Relaxed point defects in SrSiN2 (P21/c)

Each is one defect in a periodic cell, named by the atoms that it adds and removes. Nearby atoms may have rearranged, and its site needn't be the most stable one. Unless it was free, the lattice is the bulk crystal's, which may come from another functional.

Na in place of one Sr atom (N32NaSi16Sr15, charge +1), loosely relaxed in r2SCAN:
64
Lattice="3.7978 -7.2718 5.0517 3.7978 7.2718 5.0517 -4.399 0 10.102" pbc="T T T"
Sr 0.475 -0.561 3.43
Sr 2.088 3.258 3.993
Sr 2.095 -4.132 4.21
N 3 0.472 4.436
Si 3.288 6.258 4.665
N 2.268 5.261 5.64
N 2.307 -1.898 5.65
N -1.081 -0.505 5.693
Sr 1.208 0.469 6.625
N 4.102 1.484 6.911
N 4.143 -5.722 7.005
N 1.648 -4.232 7.144
Si 2.26 -2.572 7.226
N 1.599 3.011 7.222
Si 2.239 4.672 7.267
Si 3.185 -4.651 7.929
Si 3.155 2.573 7.937
N 3.787 -2.987 8.013
N 3.787 4.205 7.982
N 1.257 -1.576 8.197
N 1.384 5.793 8.243
Sr -1.617 -0.464 8.454
Sr 4.28 -0.559 8.589
Sr 0.003 -4.13 9.241
Sr -0.166 3.097 9.332
N 3.18 -5.233 9.543
N 3.234 1.917 9.507
N 6.506 0.66 9.617
N 0.569 0.688 9.748
Si 1.118 -0.994 9.8
Si 1.22 6.323 9.882
N -3.358 -0.624 10.433
Si 2.131 1.045 10.484
Si 2.13 -6.103 10.57
N 2.65 -0.649 10.635
N -0.003 -1.962 10.652
N 0.257 5.222 10.733
Sr 3.288 -3.13 10.998
Sr 3.187 4.155 11.047
Sr -1.231 0.527 11.718
Sr 4.968 0.581 11.73
N 2.181 1.743 12.046
N 2.082 -5.248 12.089
N -0.607 -4.283 12.184
Si -0.264 -2.561 12.207
N -0.5 2.941 12.262
Si 0.007 4.644 12.314
N -1.569 -1.77 12.963
Si 1.061 2.612 12.984
Si 0.867 -4.543 13.079
N 1.543 4.292 13.177
N -1.113 5.604 13.184
N 1.126 -2.652 13.325
Sr 2.375 -0.46 13.44
Si -1.053 -1.295 14.526
N 0.935 -5.242 14.61
N 0.642 -1.803 14.594
N 1.122 1.901 14.601
N 4.381 0.704 14.895
Si -0.191 1.243 15.37
Si -0.151 -6.236 15.476
Sr 0.956 4.27 16.002
Na 0.933 -3.388 16.207
Sr 2.632 0.546 16.813

Na in place of one Sr atom (N32NaSi16Sr15, atomic moments summing to 0.5 μB), loosely relaxed in r2SCAN:
64
Lattice="3.7978 -7.2718 5.0517 3.7978 7.2718 5.0517 -4.399 0 10.102" pbc="T T T"
Sr 0.512 -0.551 3.443
Sr 2.162 3.174 4.051
Sr 2.098 -4.124 4.186
N 3.006 0.467 4.422
Si 3.284 6.244 4.67
N 2.344 -1.931 5.641
N 2.278 5.241 5.648
N -1.07 -0.513 5.68
Sr 1.246 0.504 6.6
N 4.004 1.604 6.919
N 4.143 -5.716 6.998
N 1.649 -4.229 7.176
Si 2.274 -2.57 7.23
N 1.531 3.072 7.298
Si 2.205 4.713 7.294
Si 3.198 -4.649 7.942
N 3.795 -2.989 8.033
Si 3.104 2.626 7.972
N 3.737 4.26 8.046
N 1.273 -1.542 8.174
N 1.343 5.859 8.221
Sr -1.609 -0.474 8.458
Sr 4.286 -0.518 8.512
Sr -0.045 -4.154 9.247
Sr -0.215 3.094 9.347
N 3.214 1.961 9.54
N 3.222 -5.245 9.552
N 6.501 0.648 9.618
Si 1.126 -0.984 9.785
N 0.56 0.692 9.755
Si 1.222 6.344 9.871
N -3.361 -0.628 10.439
Si 2.121 1.056 10.494
Si 2.152 -6.108 10.567
N 0.005 -1.968 10.623
N 2.656 -0.636 10.616
N 0.258 5.241 10.721
Sr 3.291 -3.115 10.984
Sr 3.197 4.167 11.057
Sr -1.218 0.511 11.736
Sr 4.942 0.608 11.709
N 2.095 -5.276 12.086
N -0.615 -4.307 12.144
N 2.164 1.736 12.062
Si -0.263 -2.584 12.172
N -0.501 2.95 12.232
Si 0.012 4.647 12.301
Si 0.866 -4.558 13.043
N -1.547 -1.795 12.958
Si 1.044 2.613 13.006
N 1.157 -2.711 13.242
N 1.544 4.302 13.156
N -1.1 5.596 13.189
Sr 2.363 -0.454 13.464
N 0.691 -1.859 14.539
Si -1.005 -1.291 14.526
N 0.91 -5.24 14.587
N 1.086 1.944 14.606
N 4.397 0.723 14.903
Si -0.153 -6.239 15.472
Si -0.072 1.035 15.456
Sr 0.885 4.197 16.031
Na 0.918 -3.366 16.233
Sr 2.638 0.509 16.795

Na in place of one Sr atom (N64NaSi32Sr31, charge -1), relaxed in r2SCAN:
128
Lattice="4.399 7.2718 -10.102 4.399 -7.2718 -10.102 -9.7951 7.2718 -5.0524" pbc="T T T"
Sr -0.468 6.744 -21.827
Sr 1.157 3.114 -21.101
N 4.374 1.97 -20.81
N -1.673 9.271 -20.807
Si -2.714 8.294 -19.875
N -2.158 6.61 -19.791
N 1.224 5.288 -19.608
Sr -1.544 4.141 -19.307
Sr 4.441 4.15 -19.325
Sr 6.085 0.509 -18.586
Sr 0.042 7.809 -18.577
N 3.254 1.676 -18.288
N -2.733 8.896 -18.27
N 0.624 2.994 -18.085
Si 1.189 4.672 -18.006
Si -3.81 2.614 -17.346
Si 2.184 2.616 -17.343
N -3.224 4.284 -17.337
N 2.745 4.296 -17.251
Si -3.792 9.87 -17.349
N -3.232 11.553 -17.268
N 6.125 -1.66 -17.087
N 0.139 5.654 -17.087
Sr 3.343 -0.505 -16.802
Sr -2.665 6.71 -16.753
Sr 4.959 3.119 -16.061
Sr -1.169 3.143 -15.94
N 2.18 1.972 -15.758
N -3.841 2.02 -15.738
N -3.823 9.264 -15.747
N 5.528 0.649 -15.582
N -0.461 0.661 -15.565
N -0.434 7.942 -15.576
Si 0.099 -1.02 -15.484
Si 6.083 -1.032 -15.494
Si 0.129 6.264 -15.489
Si -4.899 1.035 -14.831
Si 1.102 1.033 -14.822
Si -4.889 8.3 -14.817
Si 1.12 8.317 -14.825
N 1.654 -0.652 -14.732
N -4.337 6.624 -14.709
N 1.689 6.64 -14.742
N 4.991 -1.974 -14.575
N -0.913 5.317 -14.54
Na -3.856 4.216 -14.273
Sr 2.236 4.153 -14.274
Sr -3.754 11.426 -14.266
Sr -2.165 0.52 -13.515
Sr 3.852 0.509 -13.512
Sr -2.129 7.755 -13.524
N -5.007 1.554 -13.207
N 1.102 1.654 -13.226
N -4.925 8.934 -13.224
N 1.087 8.937 -13.23
N 4.43 -4.284 -13.06
N -1.519 2.968 -13.071
N 4.453 2.973 -13.063
N -1.545 10.248 -13.052
Si -0.996 -2.612 -12.958
Si 5.002 -2.607 -12.981
Si -1.005 4.652 -12.973
Si 5.006 4.653 -12.97
Si -6.018 2.596 -12.318
Si 0.022 2.606 -12.3
Si -6 9.878 -12.295
Si 0.013 9.88 -12.295
N 0.558 -2.979 -12.196
N -5.456 4.27 -12.228
N 0.566 4.286 -12.197
N -5.444 11.559 -12.204
N -2.074 -1.664 -12.028
N 3.956 -1.653 -12.02
N -2.033 5.612 -12.008
N 3.928 5.597 -12.039
Sr -4.83 6.707 -11.794
Sr 1.136 6.752 -11.752
Sr 1.159 -0.514 -11.724
Sr -3.258 3.164 -11.127
Sr 2.808 -4.128 -10.97
Sr 2.765 3.12 -11.001
N -0.015 1.966 -10.709
N -6.041 9.259 -10.699
N 3.347 7.918 -10.563
N -2.659 0.66 -10.547
N 3.356 0.66 -10.531
Si 3.908 6.243 -10.453
N -2.652 7.923 -10.531
Si -2.107 -1.026 -10.438
Si 3.922 -1.031 -10.42
Si -2.092 6.243 -10.426
Si -1.109 1.034 -9.783
Si -7.108 8.29 -9.779
Si -1.1 8.302 -9.769
N -0.557 -0.651 -9.678
N -6.539 6.612 -9.7
N -0.543 6.623 -9.657
N 2.791 -1.938 -9.509
N -3.18 5.288 -9.514
N 2.844 5.295 -9.505
Sr -5.941 4.145 -9.239
Sr 0.036 4.143 -9.227
Sr 1.659 0.502 -8.477
Sr -4.357 7.802 -8.476
N -1.143 1.666 -8.191
N -7.167 8.894 -8.179
N 2.228 -4.288 -8.04
N -3.769 2.992 -7.987
N 2.243 2.982 -8.009
Si 2.795 -2.61 -7.932
Si -3.207 4.671 -7.917
Si 2.8 4.662 -7.915
Si -2.205 2.621 -7.253
N -1.648 4.301 -7.167
N 1.72 -1.67 -6.986
N -4.269 5.633 -6.981
Sr -1.053 -0.508 -6.705
Sr -7.049 6.754 -6.696
Sr -5.449 3.121 -5.936
Sr 0.553 3.119 -5.947
N -2.215 2.001 -5.657
N 1.138 0.645 -5.496
Si 1.699 -1.037 -5.399
N -8.727 6.618 -4.664
N 0.635 -1.988 -4.458
N -5.363 5.288 -4.45
Sr -2.152 4.157 -4.157
Sr -0.533 0.516 -3.407
